Relaxed structures from a DFT study of the Σ19 (331)[1-10] symmetric tilt grain boundary in rock-salt ZrN

They can include metastable forms and reference structures, such as a clean host or a free molecule. Learned potentials proposed many of the starting structures, and made any amorphous part.

One form of the boundary (48 N and 48 Zr atoms), relaxed in r2SCAN:
96
Lattice="6.4854 0 0 1.6214 7.0673 0 0 0 26.5" pbc="T T T"
Zr 1.612 4.476 0.254
Zr 4.868 4.473 0.251
N 1.621 2.23 0.794
N 4.868 2.236 0.797
Zr 1.621 0 1.311
Zr 4.864 0 1.311
N 3.244 4.837 1.829
N 6.482 4.831 1.825
Zr 3.252 2.591 2.368
Zr 6.481 2.595 2.371
N 3.242 0.368 2.903
N 6.485 0.374 2.889
Zr 1.62 5.208 3.421
Zr 4.867 5.207 3.418
N 4.862 2.988 3.93
N 1.623 2.988 3.951
Zr 1.607 0.779 4.502
Zr 4.879 0.788 4.485
N 3.243 5.559 4.952
N 6.485 5.581 4.958
Zr 3.202 3.3 5.546
Zr 6.523 3.304 5.547
N 3.248 1.156 6.165
N 6.483 1.15 6.191
Zr 1.618 5.907 6.482
Zr 4.86 6.077 6.462
N 1.621 3.713 6.896
Zr 1.625 1.512 7.924
Zr 4.868 1.512 7.948
N 3.238 6.31 7.925
N 6.481 6.31 7.947
N 4.864 3.713 8.977
Zr 4.861 5.907 9.39
Zr 1.617 6.077 9.41
N 3.24 1.15 9.682
N 6.491 1.156 9.708
Zr 3.28 3.304 10.326
Zr 6.445 3.3 10.327
N 3.243 5.581 10.914
N 6.486 5.559 10.92
Zr 1.637 0.788 11.388
Zr 4.85 0.779 11.371
N 1.62 2.988 11.943
N 4.866 2.988 11.921
Zr 1.624 5.207 12.454
Zr 4.863 5.208 12.451
N 3.242 0.374 12.983
N 6.485 0.368 12.97
Zr 3.239 2.595 13.501
Zr 6.495 2.591 13.504
N 3.239 4.831 14.047
N 6.486 4.837 14.044
Zr 1.621 0 14.561
Zr 4.864 0 14.561
N 1.625 2.236 15.075
N 4.863 2.23 15.079
Zr 1.625 4.473 15.621
Zr 4.855 4.476 15.618
N 1.622 6.694 16.139
N 4.864 6.699 16.153
Zr 3.24 1.86 16.668
Zr 6.487 1.86 16.671
N 3.244 4.079 17.18
N 6.484 4.079 17.201
Zr 3.227 6.279 17.735
Zr 6.499 6.289 17.752
N 1.622 1.486 18.208
N 4.864 1.508 18.202
Zr 1.584 3.763 18.797
Zr 4.904 3.767 18.796
N 1.624 5.917 19.441
N 4.859 5.911 19.415
Zr 3.247 0.991 19.712
Zr 6.489 1.16 19.732
N 6.485 3.354 20.146
N 1.626 0.757 21.197
N 4.868 0.757 21.175
Zr 3.239 5.555 21.198
Zr 6.482 5.555 21.174
N 3.243 3.354 22.227
Zr 3.246 1.16 22.64
Zr 6.49 0.991 22.66
N 4.867 5.917 22.932
N 1.616 5.911 22.958
Zr 1.662 3.767 23.577
Zr 4.826 3.763 23.576
N 1.621 1.508 24.17
N 4.864 1.486 24.164
Zr 3.257 6.289 24.621
Zr 6.47 6.279 24.638
N 3.241 4.079 25.171
N 6.487 4.079 25.193
Zr 3.244 1.86 25.701
Zr 6.483 1.86 25.704
N 1.622 6.699 26.22
N 4.864 6.694 26.233

One form of the boundary (ZrN), relaxed in r2SCAN:
{"group": "Cmc2_1", "cell": {"a": 3.243, "b": 14.135, "c": 28.589}, "sites": [["N", "4a", 0, 0.0143, 0.4945], ["N", "4a", 0, 0.038, 0.1049], ["N", "4a", 0, 0.0689, 0.385], ["N", "4a", 0, 0.0904, 0.209], ["N", "4a", 0, 0.2186, 0.7458], ["N", "4a", 0, 0.2497, 0.8506], ["N", "4a", 0, 0.2778, 0.6416], ["N", "4a", 0, 0.3009, 0.9585], ["N", "4a", 0, 0.3303, 0.5315], ["N", "4a", 0, 0.3543, 0.0696], ["N", "4a", 0, 0.3825, 0.4214], ["N", "4a", 0, 0.4105, 0.1822], ["N", "4a", 0, 0.4384, 0.3029], ["Zr", "4a", 0, 0.055, 0.742], ["Zr", "4a", 0, 0.0874, 0.8643], ["Zr", "4a", 0, 0.1177, 0.6245], ["Zr", "4a", 0, 0.143, 0.9768], ["Zr", "4a", 0, 0.1718, 0.5143], ["Zr", "4a", 0, 0.1963, 0.0865], ["Zr", "4a", 0, 0.2244, 0.4026], ["Zr", "4a", 0, 0.246, 0.1963], ["Zr", "4a", 0, 0.2823, 0.2984], ["Zr", "4a", 0, 0.4125, 0.8305], ["Zr", "4a", 0, 0.4366, 0.6625], ["Zr", "4a", 0, 0.4598, 0.9391], ["Zr", "4a", 0, 0.4888, 0.5499]]}

One form of the boundary (44 N and 44 Zr atoms), relaxed in r2SCAN:
88
Lattice="6.4854 0 0 1.6214 7.0673 0 0 0 24.2469" pbc="T T T"
Zr 1.629 4.432 0.168
Zr 4.862 4.445 0.186
N 1.597 2.223 0.72
N 4.888 2.224 0.729
Zr 1.621 0 1.24
Zr 4.864 0 1.24
N 3.267 4.845 1.76
N 6.461 4.843 1.752
Zr 3.235 2.635 2.313
Zr 6.488 2.622 2.295
N 3.247 0.374 2.807
N 6.482 0.371 2.816
Zr 1.619 5.178 3.292
Zr 4.863 5.201 3.426
N 1.619 2.992 3.909
N 4.864 2.992 3.901
Zr 1.636 0.691 4.383
Zr 4.843 0.712 4.401
N 3.173 5.592 4.844
N 6.56 5.576 4.856
Zr 6.478 3.42 5.536
Zr 3.258 3.469 5.553
N 6.486 1.078 5.841
N 3.241 1.188 5.802
Zr 1.605 5.831 6.471
Zr 1.625 1.45 7.279
Zr 4.868 1.45 7.325
N 1.616 3.682 7.272
N 4.859 3.682 7.332
Zr 4.847 5.831 8.133
N 3.243 1.078 8.763
N 6.484 1.188 8.802
Zr 3.235 3.42 9.067
Zr 6.501 3.469 9.051
N 3.318 5.576 9.748
N 6.416 5.592 9.76
Zr 1.6 0.712 10.203
Zr 4.879 0.691 10.221
N 1.621 2.992 10.703
N 4.862 2.992 10.695
Zr 1.621 5.201 11.178
Zr 4.862 5.178 11.312
N 3.239 0.371 11.788
N 6.49 0.374 11.797
Zr 3.245 2.622 12.309
Zr 6.478 2.635 12.291
N 6.51 4.845 12.843
N 3.219 4.843 12.852
Zr 1.621 0 13.364
Zr 4.864 0 13.364
N 1.645 2.224 13.875
N 4.84 2.223 13.884
Zr 1.619 4.445 14.418
Zr 4.872 4.432 14.436
N 1.625 6.696 14.939
N 4.86 6.693 14.93
Zr 6.488 1.89 15.415
Zr 3.243 1.866 15.549
N 3.243 4.075 16.025
N 6.487 4.076 16.032
Zr 3.264 6.356 16.525
Zr 6.471 6.376 16.507
N 1.547 1.492 16.979
N 4.934 1.475 16.968
Zr 1.629 3.648 17.66
Zr 4.849 3.599 17.676
N 4.866 5.879 17.925
N 1.621 5.99 17.964
Zr 6.502 1.237 18.594
N 6.491 3.385 19.395
Zr 3.239 5.617 19.449
Zr 6.482 5.617 19.402
N 3.248 3.385 19.456
Zr 3.26 1.237 20.257
N 1.623 5.879 20.926
N 4.863 5.99 20.886
Zr 1.606 3.599 21.174
Zr 4.872 3.648 21.191
N 1.691 1.475 21.883
N 4.789 1.492 21.871
Zr 3.228 6.376 22.344
Zr 6.507 6.356 22.326
N 3.245 4.076 22.818
N 6.486 4.075 22.826
Zr 6.486 1.866 23.301
Zr 3.245 1.89 23.435
N 1.617 6.693 23.921
N 4.868 6.696 23.912

One form of the boundary (ZrN), relaxed in r2SCAN:
{"group": "Cmcm", "cell": {"a": 3.243, "b": 14.135, "c": 26.271}, "sites": [["N", "4c", 0, 0.2195, 0.25], ["N", "4c", 0, 0.4459, 0.25], ["N", "8f", 0, 0.0263, 0.0598], ["N", "8f", 0, 0.0756, 0.1797], ["N", "8f", 0, 0.2883, 0.6005], ["N", "8f", 0, 0.3423, 0.0194], ["N", "8f", 0, 0.394, 0.1383], ["Zr", "4b", 0, 0.5, 0], ["Zr", "4c", 0, 0.3894, 0.75], ["Zr", "8f", 0, 0.0707, 0.6942], ["Zr", "8f", 0, 0.1337, 0.581], ["Zr", "8f", 0, 0.185, 0.0407], ["Zr", "8f", 0, 0.2335, 0.1658], ["Zr", "8f", 0, 0.4436, 0.6188]]}

One form of the boundary (ZrN), relaxed in r2SCAN:
{"group": "Cmc2_1", "cell": {"a": 3.243, "b": 14.135, "c": 27.064}, "sites": [["N", "4a", 0, 0.0539, 0.7034], ["N", "4a", 0, 0.0915, 0.814], ["N", "4a", 0, 0.1121, 0.2656], ["N", "4a", 0, 0.1136, 0.5908], ["N", "4a", 0, 0.1473, 0.9313], ["N", "4a", 0, 0.169, 0.472], ["N", "4a", 0, 0.2, 0.0489], ["N", "4a", 0, 0.2265, 0.354], ["N", "4a", 0, 0.2525, 0.159], ["N", "4a", 0, 0.429, 0.6279], ["N", "4a", 0, 0.4667, 0.8987], ["N", "4a", 0, 0.4831, 0.5118], ["Zr", "4a", 0, 0.0106, 0.4541], ["Zr", "4a", 0, 0.043, 0.0708], ["Zr", "4a", 0, 0.0667, 0.3427], ["Zr", "4a", 0, 0.1085, 0.1868], ["Zr", "4a", 0, 0.2713, 0.6069], ["Zr", "4a", 0, 0.2714, 0.7944], ["Zr", "4a", 0, 0.3049, 0.9122], ["Zr", "4a", 0, 0.3253, 0.491], ["Zr", "4a", 0, 0.3585, 0.0311], ["Zr", "4a", 0, 0.3791, 0.3702], ["Zr", "4a", 0, 0.4052, 0.1518], ["Zr", "4a", 0, 0.4693, 0.2605]]}

The cleaved cell (26 N and 26 Zr atoms, net moment 0.9 μB), relaxed in r2SCAN:
52
Lattice="3.2427 0 0 -1.6214 7.0673 0 0 0 41.5894" pbc="T T F"
Zr 1.623 4.08 7.242
N 1.623 6.12 7.788
Zr 0.002 1.203 8.189
N 0.002 3.566 8.659
Zr 0.002 5.792 9.238
N 1.623 0.972 9.728
Zr 1.623 3.198 10.219
N 1.623 5.4 10.842
Zr 0.002 0.58 11.318
N 0.002 2.804 11.848
Zr 0.002 5.03 12.419
N 1.623 0.201 12.903
Zr 1.623 2.422 13.463
N 1.623 4.663 13.959
Zr 1.623 6.903 14.477
N 0.002 2.051 15.037
Zr 0.002 4.29 15.517
N 0.002 6.531 16.051
Zr 1.623 1.656 16.604
N 1.623 3.917 17.103
Zr 1.623 6.166 17.706
N 0.002 1.26 18.265
Zr 0.002 3.581 18.664
N 0.002 5.782 19.022
Zr 1.623 0.777 19.984
N 1.623 3.088 20.078
Zr 0.002 3.093 21.581
N 0.002 0.889 21.723
Zr 1.623 5.844 22.509
N 1.623 3.54 23.076
Zr 1.623 1.243 23.464
N 0.002 6.107 24.063
Zr 0.002 3.904 24.566
N 0.002 1.672 25.104
Zr 1.623 6.51 25.609
N 1.623 4.27 26.17
Zr 1.623 2.034 26.698
N 0.002 6.863 27.188
Zr 0.002 4.631 27.754
N 0.002 2.41 28.252
Zr 0.002 0.188 28.773
N 1.623 5.016 29.326
Zr 1.623 2.774 29.813
N 1.623 0.532 30.35
Zr 0.002 5.368 30.903
N 0.002 3.182 31.466
Zr 0.002 0.982 31.932
N 1.623 5.795 32.483
N 1.623 1.281 33.296
Zr 1.623 3.442 33.282
Zr 0.002 6.165 33.985
N 0.002 4.155 34.348

The cleaved cell (26 N and 26 Zr atoms, net moment 0.9 μB), relaxed in r2SCAN:
52
Lattice="3.2427 0 0 -1.6214 7.0673 0 0 0 41.5894" pbc="T T F"
N 0.002 3.781 7.243
Zr 0.002 5.791 7.608
N 1.623 0.908 8.296
Zr 1.623 3.068 8.309
N 1.623 5.421 9.108
Zr 0.002 0.612 9.662
N 0.002 2.809 10.126
Zr 0.002 4.992 10.685
N 1.623 0.156 11.246
Zr 1.623 2.399 11.784
N 1.623 4.644 12.271
Zr 1.623 6.886 12.81
N 0.002 2.026 13.355
Zr 0.002 4.247 13.846
N 0.002 6.496 14.373
Zr 1.623 1.64 14.927
N 1.623 3.902 15.412
Zr 1.623 6.14 16.023
N 0.002 1.233 16.585
Zr 0.002 3.556 16.972
N 0.002 5.76 17.353
Zr 1.623 0.746 18.297
N 1.623 3.06 18.392
Zr 0.002 3.073 19.893
N 0.002 0.871 20.039
Zr 1.623 5.825 20.832
N 1.623 3.52 21.388
Zr 1.623 1.229 21.784
N 0.002 6.088 22.382
Zr 0.002 3.884 22.878
N 0.002 1.655 23.422
Zr 1.623 6.494 23.919
N 1.623 4.251 24.472
Zr 1.623 2.017 25.02
N 0.002 6.859 25.506
Zr 0.002 4.63 26.08
N 0.002 2.39 26.567
Zr 0.002 0.164 27.099
N 1.623 4.998 27.633
Zr 1.623 2.758 28.13
N 1.623 0.537 28.687
Zr 0.002 5.364 29.165
N 0.002 3.134 29.743
Zr 0.002 0.91 30.279
N 1.623 5.734 30.743
Zr 1.623 3.533 31.37
N 1.623 1.305 31.861
Zr 0.002 6.125 32.345
N 0.002 3.897 32.934
Zr 0.002 1.531 33.396
N 1.623 6.453 33.807
Zr 1.623 4.422 34.346
